Relaxed point defects in IrRu4Si5 (R-3m)

Each is one defect in a periodic cell, named by the atoms that it adds and removes. Nearby atoms may have rearranged, and its site needn't be the most stable one. Unless it was free, the lattice is the bulk crystal's, which may come from another functional.

One interstitial H atom (HIr4Ru16Si20, net moment 1.4 μB), relaxed in r2SCAN with the lattice free:
41
Lattice="-4.0967 -7.0957 0 -0.1532 14.2798 -0.117 -0.375 23.8687 -8.6919" pbc="T T T"
Si -4.502 21.489 -7.866
Si -2.442 25.057 -7.866
Si -4.542 28.621 -7.917
Si -2.402 17.925 -7.815
H -3.427 23.247 -7.848
Ru -4.513 26.218 -7.106
Ru -2.447 29.797 -7.106
Ru -4.428 19.094 -7.019
Ru -2.242 22.563 -6.886
Si -2.427 27.4 -6.183
Si -4.382 16.713 -6.106
Si -2.342 20.246 -6.106
Si -4.349 9.588 -6.045
Ru -4.432 21.473 -5.351
Ru -2.393 25.004 -5.351
Ru -4.295 14.287 -5.256
Ru -2.329 17.882 -5.297
Si -4.436 19.099 -4.481
Si -2.378 22.642 -4.45
Si -4.342 11.951 -4.425
Si -2.295 15.497 -4.425
Ru -0.269 16.693 -3.554
Ru -2.369 20.265 -3.602
Ru -0.316 23.821 -3.602
Ru -2.269 13.118 -3.538
Si -2.336 17.887 -2.77
Si -0.286 21.434 -2.813
Si -2.276 10.752 -2.717
Si -0.224 14.306 -2.717
Ru -2.324 8.419 -1.865
Ru -2.182 1.233 -1.757
Ru -0.127 4.793 -1.757
Ru -0.204 11.925 -1.824
Si -2.262 13.113 -1.052
Si -2.225 5.967 -0.99
Si -0.151 9.559 -0.99
Si -0.223 16.667 -1.036
Ir -0.27 7.233 -0.264
Ir -2.122 3.572 -0.067
Ir -2.05 -3.545 0
Ir -0.019 -0.028 0
